Relaxed point defects in AgMg2GaTe4 (I-42m)

Each is one defect in a periodic cell, named by the atoms that it adds and removes. Nearby atoms may have rearranged, and its site needn't be the most stable one. Unless it was free, the lattice is the bulk crystal's, which may come from another functional.

One interstitial F atom (Ag6FGa6Mg12Te24, charge +1), loosely relaxed in r2SCAN+rVV10:
49
Lattice="3.2016 -9.6048 -6.1992 3.2016 9.6048 -6.1992 9.6048 -3.2016 6.1992" pbc="T T T"
Mg 6.456 -3.356 -9.306
Mg 9.055 0.238 -8.931
Te 11.055 -1.424 -7.797
Te 8.074 -4.982 -7.715
Te 4.862 -1.827 -7.589
Te 4.579 5.191 -7.649
F 7.781 0.237 -7.418
Ga 12.615 -0.039 -6.251
Ga 6.687 -6.636 -6.245
Ag 9.771 -3.314 -6.219
Ag 3.308 3.177 -6.201
Ga 6.485 -0.421 -6.124
Ag 3.117 -3.4 -5.965
Te 5.111 1.458 -4.896
Te 11.108 1.631 -4.847
Te 7.82 4.952 -4.766
Te 14.191 -1.514 -4.738
Te 5.206 -4.962 -4.618
Te 11.357 -4.948 -4.636
Te 8.101 -1.713 -4.597
Te 4.758 8.027 -4.594
Te 7.932 -8.159 -4.548
Mg 2.503 -5.762 -3.514
Mg 3.368 0.071 -3.169
Mg 6.53 3.108 -3.154
Mg 9.674 -6.529 -3.125
Mg 9.682 0.019 -3.091
Mg 9.444 6.507 -3.146
Mg 12.895 -3.312 -3.006
Mg 6.544 -3.156 -2.848
Te 4.821 -6.704 -2.4
Te 8.355 -4.69 -1.499
Te 11.27 -1.65 -1.516
Te 4.747 -1.627 -1.455
Te 1.769 1.617 -1.49
Te 8.126 1.618 -1.464
Te 10.971 4.883 -1.486
Te 11.142 -8.179 -1.417
Ag 6.409 -6.075 -0.123
Ag 12.77 -12.759 -0.011
Ga 9.775 -3.138 0.03
Ga 3.09 -3.03 0.025
Ga 9.652 3.176 0.012
Ag 6.49 -0.036 0.083
Te 8.154 -1.728 1.546
Te 11.158 1.589 1.495
Te 11.205 -4.707 1.586
Mg 9.338 -6.196 3.013
Mg 9.652 -0.045 3.154

One interstitial F atom (Ag16FGa16Mg32Te64, charge -1), relaxed in r2SCAN+rVV10:
129
Lattice="0 -12.8064 -12.3984 -12.8064 0 -12.3984 12.8064 0 -12.3984" pbc="T T T"
Te 1.519 -11.283 -32.47
Ag -3.214 -9.605 -30.966
Ag 3.072 -9.733 -30.734
Te -1.538 -11.289 -29.483
Te 4.909 -11.34 -29.418
Te 1.46 -7.903 -29.413
Mg -3.214 -12.802 -27.871
Mg -0.03 -9.621 -27.857
Mg 6.413 -9.603 -27.869
Mg 3.202 -6.4 -27.867
Te 8.08 -11.153 -26.279
Te -4.727 -11.111 -26.284
Te 1.669 -11.139 -26.27
Te -1.684 -8.069 -26.287
Te 4.73 -8.08 -26.268
Te 1.655 -4.727 -26.281
Ga -9.654 -9.642 -24.776
Ga -3.201 -9.587 -24.767
Ga 3.199 -9.611 -24.774
Ga 9.606 -9.62 -24.785
Ag -0.018 -6.402 -24.768
Ag 6.406 -6.397 -24.763
Ga 3.184 -3.196 -24.787
Te -8.124 -11.23 -23.347
Te 11.119 -11.164 -23.289
Te -1.679 -11.133 -23.28
Te 4.731 -11.139 -23.278
Te 1.672 -8.072 -23.283
Te 8.086 -8.081 -23.285
Te -4.691 -8.034 -23.311
Te -1.693 -4.718 -23.293
Te 4.725 -4.714 -23.287
Te 1.641 -1.679 -23.293
F -7.998 -7.996 -22.801
Mg -6.816 -9.225 -21.907
Mg -9.226 -6.814 -21.91
Mg -0.011 -9.599 -21.684
Mg 6.407 -9.603 -21.684
Mg 12.784 -9.62 -21.688
Mg -3.213 -6.391 -21.675
Mg 3.204 -6.394 -21.686
Mg 9.622 -6.408 -21.681
Mg -6.401 -3.211 -21.668
Mg -0.015 -3.207 -21.688
Mg -3.215 -0.016 -21.686
Mg 3.183 -0.016 -21.69
Mg -3.261 -12.719 -21.627
Te -5.068 -11.116 -20.265
Te 1.53 -11.277 -20.095
Te 7.923 -11.287 -20.083
Te -1.54 -7.929 -20.08
Te 4.873 -7.929 -20.086
Te 11.274 -7.946 -20.073
Te -4.912 -4.91 -20.054
Te 1.523 -4.871 -20.086
Te 7.93 -4.873 -20.099
Te -1.547 -1.544 -20.079
Te 4.864 -1.521 -20.079
Te -7.997 -7.995 -19.683
Ga -6.381 -12.727 -18.673
Ag -3.312 -9.637 -18.685
Ag -9.654 -3.33 -18.665
Ag 3.197 -9.606 -18.57
Ga -0.006 -6.405 -18.59
Ga 6.405 -6.395 -18.59
Ag -3.227 -3.22 -18.571
Ag 3.203 -3.197 -18.572
Ga -6.418 -0.005 -18.583
Ga -0.014 -0.009 -18.59
Ga -6.402 -6.405 -18.457
Te -1.57 -11.265 -17.164
Te 11.315 -4.869 -17.158
Te 7.936 -1.482 -17.163
Te 4.875 -11.28 -17.081
Te 1.521 -7.922 -17.089
Te 7.921 -7.926 -17.084
Te -1.524 -4.871 -17.082
Te 4.876 -4.874 -17.087
Te -4.879 -1.522 -17.079
Te 1.516 -1.53 -17.087
Te -4.818 -7.93 -17.021
Te -7.929 -4.826 -17.017
Mg -3.202 -12.797 -15.527
Mg -0.03 -9.627 -15.533
Mg 6.377 -9.585 -15.466
Mg 3.209 -6.414 -15.473
Mg 9.642 -6.387 -15.534
Mg -0.005 -3.199 -15.475
Mg 6.415 -3.153 -15.538
Mg 3.188 -0.023 -15.465
Mg -3.178 -6.384 -15.442
Mg -6.388 -3.181 -15.441
Te 1.642 -11.156 -13.958
Te 8.099 -4.699 -13.964
Te -1.671 -8.103 -13.891
Te 4.701 -8.089 -13.869
Te 1.684 -4.717 -13.888
Te -8.103 -1.668 -13.893
Te -1.677 -1.667 -13.876
Te 4.731 -1.68 -13.889
Te 11.132 -1.67 -13.925
Te -4.71 -4.71 -13.848
Ag -0.04 -6.367 -12.412
Ag 6.43 -6.368 -12.435
Ga 3.21 -3.195 -12.37
Ga 9.604 -3.197 -12.424
Ag -6.376 -0.031 -12.41
Ag -0.006 -0.004 -12.351
Ag 6.402 -0.016 -12.369
Ga -3.187 -3.181 -12.34
Te 1.567 -8.113 -10.947
Te -1.658 -4.714 -10.861
Te 4.763 -4.685 -10.911
Te 1.665 -1.679 -10.877
Te 8.081 -1.694 -10.892
Te -4.717 -1.649 -10.862
Mg -6.408 -3.179 -9.285
Mg 3.207 -0.019 -9.28
Mg 0.083 -3.268 -9.223
Te 1.681 -5.075 -7.858
Te -1.521 -1.521 -7.744
Te 4.865 -1.549 -7.665
Ga 0.067 -6.386 -6.266
Ag -3.186 -3.182 -6.208
Ga -0.013 -0.011 -6.212
Te 1.534 -1.568 -4.761
Mg 0.004 -3.204 -3.125
Mg 3.172 -0.027 -3.129
Ag -0.007 0.001 -0.012

One interstitial F atom (Ag16FGa16Mg32Te64, atomic moments summing to 0.6 μB), loosely relaxed in r2SCAN+rVV10:
129
Lattice="0 -12.8064 -12.3984 -12.8064 0 -12.3984 12.8064 0 -12.3984" pbc="T T T"
Mg -3.186 -12.779 -34.079
Te 1.556 -11.242 -32.488
Ga 0.031 -12.765 -30.987
Ag -3.206 -9.585 -30.952
Te -1.518 -11.262 -29.487
Te 4.867 -11.265 -29.498
Te 1.527 -7.928 -29.496
Mg -3.187 -12.794 -27.891
Mg 3.206 -12.786 -27.882
Mg 0.002 -9.584 -27.876
Mg 6.373 -9.635 -27.831
Mg 3.158 -6.423 -27.829
Te -4.739 -11.137 -26.31
Te 1.676 -11.117 -26.28
Te 8.099 -11.136 -26.282
Te -1.692 -8.07 -26.291
Te 1.654 -4.696 -26.284
Te 4.72 -8.076 -26.245
Ag -6.403 -12.788 -24.77
Ag 0.01 -12.785 -24.76
Ag 6.362 -12.77 -24.796
Ga -3.207 -9.62 -24.789
Ag 0.013 -6.422 -24.791
Ga 3.186 -9.601 -24.747
Ag 6.407 -6.397 -24.749
Te -8.089 -11.112 -23.306
Te -1.669 -11.124 -23.288
Te 4.713 -11.135 -23.26
Te 11.159 -11.12 -23.294
Te -4.773 -8.12 -23.348
Te 1.657 -8.071 -23.263
Te 8.091 -8.073 -23.284
Te -1.592 -4.672 -23.342
Te 4.724 -4.705 -23.294
Te 1.67 -1.636 -23.298
F -4.878 -4.856 -22.759
Mg -3.591 -5.998 -21.913
Mg -6.021 -3.569 -21.908
Mg -9.599 -12.789 -21.694
Mg -3.208 -12.784 -21.689
Mg -6.41 -9.598 -21.689
Mg 6.416 -9.607 -21.686
Mg 3.2 -6.38 -21.689
Mg 0.023 -3.181 -21.683
Mg -0.078 -9.535 -21.646
Te -1.695 -7.744 -20.275
Te 1.519 -11.278 -20.156
Te 7.938 -11.269 -20.073
Te -4.87 -11.249 -20.084
Te -7.882 -7.867 -20.088
Te 4.874 -7.925 -20.103
Te 11.278 -7.918 -20.084
Te 1.533 -4.863 -20.079
Te 7.93 -4.86 -20.09
Te -1.516 -1.512 -20.056
Te 4.874 -1.515 -20.092
Te -4.821 -4.804 -19.659
Ag -3.154 -9.487 -18.67
Ga -0.063 -6.44 -18.698
Ga -6.404 -12.785 -18.601
Ga 0.002 -12.785 -18.626
Ag 3.18 -9.62 -18.621
Ag -9.561 -9.545 -18.603
Ga 6.399 -6.397 -18.601
Ag 3.213 -3.195 -18.565
Ag 9.607 -3.185 -18.569
Ga -6.423 -6.413 -18.43
Ag -3.084 -3.073 -18.337
Te 4.857 -11.308 -17.167
Te -1.539 -11.227 -17.167
Te 1.492 -7.935 -17.17
Te 7.921 -7.913 -17.084
Te -1.478 -4.929 -17.056
Te 4.882 -4.872 -17.089
Te 11.275 -4.872 -17.092
Te -4.943 -1.474 -17.051
Te 1.539 -1.51 -17.096
Te 7.917 -1.511 -17.102
Te -4.878 -7.993 -17.023
Te -8.001 -4.872 -17.017
Mg -3.193 -12.766 -15.546
Mg -0.012 -9.59 -15.527
Mg 6.391 -9.642 -15.542
Mg -3.217 -6.417 -15.47
Mg 3.152 -6.398 -15.546
Mg 9.586 -6.373 -15.47
Mg -6.422 -3.217 -15.462
Mg 0.008 -3.174 -15.496
Mg 6.413 -3.196 -15.48
Te 4.69 -8.1 -13.97
Te 11.151 -1.634 -13.972
Te 1.66 -11.129 -13.928
Te -1.653 -8.069 -13.886
Te -4.723 -4.724 -13.877
Te 1.659 -4.728 -13.913
Te 8.081 -4.697 -13.865
Te -1.665 -1.658 -13.893
Te 4.721 -1.673 -13.898
Te -8.082 -1.648 -13.889
Ag 6.347 -6.428 -12.452
Ag -0.012 -12.8 -12.416
Ga -3.187 -9.597 -12.389
Ga 3.188 -9.603 -12.424
Ag 0.01 -6.389 -12.368
Ga -9.613 -3.176 -12.393
Ga -3.19 -3.184 -12.393
Ga 3.173 -3.189 -12.4
Ga 9.644 -3.138 -12.393
Te 1.681 -8.075 -10.9
Te 4.662 -4.751 -10.944
Te -1.667 -4.714 -10.891
Te -4.726 -1.662 -10.896
Te 1.669 -1.661 -10.889
Te 8.111 -1.572 -10.943
Mg 0.006 -9.585 -9.288
Mg -3.197 -6.387 -9.287
Mg 3.185 -6.389 -9.281
Mg -6.402 -3.187 -9.293
Mg 0.011 -3.194 -9.283
Mg 3.257 -0.073 -9.246
Te 5.049 -1.686 -7.873
Te 1.542 -4.849 -7.67
Te -1.537 -1.52 -7.701
Ag 3.309 -3.141 -6.253
Ga 6.354 -0.055 -6.296
Ga 0.003 -6.387 -6.191
Te 1.56 -1.52 -4.767
Mg 0.023 -3.173 -3.14
Mg 3.197 0 -3.121
